Relaxed structures from a DFT study of H on O's site in a stack of amorphous HfO2 between TaN(001) electrodes

They can include metastable forms and reference structures, such as a clean host or a free molecule. Learned potentials proposed many of the starting structures, and made any amorphous part.

A periodic cell (HHf57N65O113Ta65), relaxed in r2SCAN:
301
Lattice="11.2093 0 0 0 11.2093 0 0.0931 0.4669 27.5963" pbc="T T T"
Ta 7.063 1.605 0.035
N 10.981 4.527 0.019
N 8.431 6.274 0.039
Ta 8.239 8.527 0.042
Ta 2.997 0.717 0.143
Ta 4.728 3.122 0.148
Ta 1.969 4.796 0.143
Ta 6.366 5.625 0.068
Ta 10.529 6.932 0.056
N 5.799 8.033 0.131
Ta 1.018 9.313 0.064
Ta 9.79 10.893 0.066
N 0.728 0.252 0.178
N 9.315 1.946 0.197
Ta 0.359 2.372 0.207
Ta 3.574 7.516 0.186
N 3.3 9.749 0.235
Ta 5.392 10.419 0.172
N 7.607 10.641 0.172
Ta 1.6 7.205 2.006
Ta 2.34 2.927 2.113
N 8.898 4.215 2.084
Ta 3.977 5.478 2.065
N 7.945 8.331 2.056
Ta 4.982 1.112 2.23
Ta 6.744 3.682 2.166
N 6.209 5.847 2.192
Ta 8.419 6.262 2.237
N 10.628 6.727 2.232
Ta 10.145 8.908 2.2
N 5.573 10.165 2.238
N 9.684 11.217 2.214
N 2.709 0.796 2.252
Ta 9.184 2.133 2.316
N 0.205 2.331 2.322
N 4.526 3.314 2.292
N 1.224 9.256 2.289
Ta 0.605 0.089 2.384
N 7.158 1.449 2.406
Ta 10.966 4.55 2.445
N 1.851 5.08 2.391
N 3.699 7.677 2.398
Ta 5.848 8.01 2.436
Ta 3.368 9.879 2.423
Ta 7.711 10.469 2.366
N 4.191 5.306 4.289
Ta 7.973 8.464 4.281
Ta 2.805 0.546 4.396
Ta 0.172 2.598 4.417
N 6.795 3.874 4.357
Ta 8.974 4.148 4.374
Ta 6.243 6.016 4.397
Ta 10.532 6.63 4.413
N 1.536 7.214 4.354
Ta 5.387 10.161 4.414
Ta 9.841 10.931 4.41
N 4.917 1.073 4.526
N 9.259 1.872 4.504
N 2.388 2.872 4.46
Ta 4.734 3.216 4.536
Ta 1.079 9.441 4.492
N 0.666 0.46 4.564
Ta 7.037 1.632 4.633
Ta 2.068 5.093 4.57
N 8.404 6.305 4.578
Ta 3.79 7.477 4.563
N 10.161 8.776 4.563
N 3.258 9.61 4.637
N 7.577 10.648 4.618
N 11.126 4.655 4.724
N 5.858 8.13 4.738
N 8.023 8.415 6.351
N 2.923 0.838 6.551
N 0.164 2.356 6.621
N 4.465 3.405 6.638
Ta 6.761 3.613 6.615
N 8.81 4.287 6.588
Ta 4.027 5.573 6.577
N 6.274 5.806 6.615
N 10.654 6.719 6.635
N 1.004 9.165 6.607
N 9.748 11.057 6.649
N 7.207 1.306 6.744
Ta 9.188 2.103 6.677
N 1.891 4.878 6.654
Ta 1.655 7.045 6.659
N 3.716 7.789 6.73
N 5.379 10.245 6.696
Ta 0.809 0.197 6.754
Ta 3.13 9.906 6.774
Ta 5.041 1.238 6.856
Ta 2.313 2.809 6.899
Ta 5.953 8.038 6.9
Ta 10.937 4.541 6.97
Ta 8.41 6.425 6.978
Ta 10.042 8.843 6.959
Ta 7.616 10.385 7.012
Ta 2.792 0.713 8.811
Ta 7.059 1.742 8.847
N 9.307 1.969 8.825
Ta 4.65 3.238 8.79
N 6.795 3.83 8.808
Ta 1.99 5.119 8.792
N 4.131 5.469 8.774
N 1.615 7.221 8.791
Ta 1.007 9.325 8.782
Ta 9.845 11.022 8.84
Ta 0.271 2.535 8.858
Ta 9.038 4.132 8.914
Ta 6.267 5.97 8.85
Ta 10.581 6.792 8.894
Ta 3.928 7.633 8.861
Ta 5.469 9.999 8.913
N 0.68 0.352 8.955
N 3.221 9.736 8.967
N 4.979 0.985 9.089
N 2.491 2.927 9.163
Ta 8.032 8.478 9.249
N 7.61 10.718 9.161
N 11.145 4.703 9.251
N 8.457 6.278 9.254
N 10.131 8.889 9.308
N 5.974 7.996 9.636
H 4.509 3.628 10.726
O 7.012 1.547 10.839
O 1.135 9.257 10.827
O 2.019 5.145 10.907
O 2.967 0.68 10.963
O 0.403 2.549 11.001
O 9.187 4.158 10.971
O 6.377 5.752 11.008
O 3.657 7.692 10.963
O 9.817 11.247 10.998
O 10.51 6.806 11.06
O 5.013 10.021 11.06
Hf 7.872 10.876 11.302
Hf 5.092 0.956 11.362
Hf 2.631 2.927 11.449
Hf 8.384 5.987 11.47
Hf 10.499 8.95 11.544
Hf 2.971 9.749 11.524
Hf 11.184 4.657 11.593
Hf 5.727 7.713 11.718
Hf 2.779 6.375 12.416
Hf 10.882 1.317 12.533
O 4.633 2.386 12.697
O 6.407 11.331 12.715
O 4.731 6.221 12.804
O 7.496 7.33 12.838
O 0.049 10.521 12.802
Hf 5.363 4.305 12.888
O 2.405 8.293 12.974
O 1.811 1.86 13.121
O 7.327 4.242 13.147
O 3.187 4.359 13.105
O 9.658 5.46 13.082
O 8.956 1.681 13.25
O 0.971 5.719 13.264
O 8.604 10.033 13.291
O 3.307 10.641 13.344
O 10.864 3.33 13.396
O 10.545 8.169 13.508
O 5.288 8.609 13.627
Hf 8.958 3.705 14.104
Hf 1.582 3.764 14.128
Hf 7.541 0.498 14.299
Hf 7.252 8.444 14.486
O 0.137 0.904 14.64
Hf 10.79 6.474 14.581
Hf 3.489 8.815 14.603
Hf 10.424 9.968 14.577
Hf 2.363 0.633 14.745
O 5.303 4.281 15.005
O 3.028 6.894 15.083
O 1.624 9.884 15.145
O 6.844 2.018 15.344
O 6.53 10.178 15.317
O 2.803 2.739 15.42
O 4.24 0.577 15.592
O 9.36 5.315 15.556
O 0.758 4.948 15.733
O 6.668 7.078 15.749
O 8.983 8.725 15.699
O 9.023 11.383 15.66
Hf 4.801 2.495 15.984
O 9.373 2.783 16.022
O 0.543 7.543 16.046
Hf 10.811 1.254 16.53
Hf 5.983 5.48 16.533
O 10.88 10.323 16.618
Hf 2.15 6.146 16.727
O 3.616 9.328 16.678
O 1.656 0.898 16.912
Hf 5.438 10.564 17.016
Hf 1.25 9.187 17.092
O 4.122 5.632 17.188
O 6.921 3.814 17.285
Hf 10.115 4.497 17.273
O 5.74 1.359 17.415
Hf 7.774 1.793 17.357
O 0.301 3.009 17.443
Hf 9.035 9.765 17.48
O 7.371 10.878 17.746
O 4.077 3.01 17.918
O 9.558 0.701 18.078
O 2.234 7.603 18.051
Hf 2.036 2.425 18.239
O 5.611 8.852 18.253
O 8.78 5.568 18.416
O 11.239 5.888 18.456
O 10.748 8.699 18.507
O 9.146 3.112 18.588
O 2.253 4.674 18.589
O 6.173 5.796 18.714
O 8.191 8.278 18.65
O 4.303 11.018 18.743
Hf 3.679 8.942 18.891
O 1.864 9.981 18.932
Hf 7.473 4.263 19.348
Hf 4.226 5.069 19.251
Hf 4.926 1.579 19.376
O 6.91 2.252 19.364
Hf 9.7 7.134 19.391
O 0.751 1.58 19.607
O 4.192 7.098 19.604
Hf 6.427 7.706 19.73
Hf 9.946 1.586 19.911
O 3.08 2.179 20.103
Hf 1.255 5.644 20.141
O 10.385 10.799 20.357
Hf 0.763 9.623 20.515
O 5.426 3.942 20.594
O 8.358 0.692 20.769
O 7.987 6.633 20.757
O 1.651 7.645 20.864
O 8.439 3.527 21.032
O 0.729 3.916 20.966
O 3.165 5.345 21.042
O 10.603 6.001 21.023
O 4.206 9.206 20.954
O 7.068 9.255 21.007
O 5.52 0.817 21.126
O 10.213 8.516 21.096
Hf 1.552 1.954 21.536
O 5.605 6.862 21.516
Hf 8.86 10.148 21.664
Hf 7.163 1.877 21.834
O 10.64 2.034 21.83
Hf 3.545 7.4 21.848
O 1.676 10.96 21.762
Hf 10.095 4.185 22.032
Hf 5.587 10.209 22.162
Hf 4.565 4.247 22.563
Hf 7.223 6.88 22.701
O 2.872 3.062 22.779
Hf 10.449 7.309 22.76
O 7.174 11.258 22.906
O 9.151 5.761 23.139
O 8.703 8.44 23.175
O 9.848 11.05 23.187
O 5.833 2.585 23.26
O 6.487 5.049 23.321
O 2.645 8.663 23.303
O 8.671 2.689 23.395
O 3.898 6.022 23.375
O 4.232 11.113 23.424
O 5.923 8.531 23.45
O 11.174 3.761 23.64
O 0.787 6.363 23.611
O 1.201 1.334 23.66
Hf 2.323 10.7 23.81
O 11.218 8.878 23.868
Hf 10.378 1.69 24.045
Hf 7.389 3.763 24.708
Hf 2.276 2.916 24.812
O 4.23 3.776 24.832
Hf 9.573 9.75 24.819
Hf 5.261 1.202 24.887
Hf 1.512 7.87 25.009
Hf 11.087 5.042 25.262
O 3.087 1.165 25.355
Hf 4.21 5.768 25.409
O 7.129 1.889 25.487
O 6.134 6.544 25.544
Hf 5.848 8.593 25.49
O 9.851 0.484 25.601
O 9.121 4.437 25.556
O 2.019 5.165 25.559
O 10.763 6.995 25.64
O 3.728 7.821 25.592
O 7.845 9.001 25.626
O 1.674 9.876 25.553
O 0.386 2.841 25.739
O 5.524 10.575 25.684
N 6.658 4.141 26.688
N 10.359 9.383 26.72
N 5.042 1.657 26.902
N 1.607 7.515 27.313
N 2.637 3.236 27.385
N 4.24 5.766 27.503
Ta 8.71 4.475 27.591
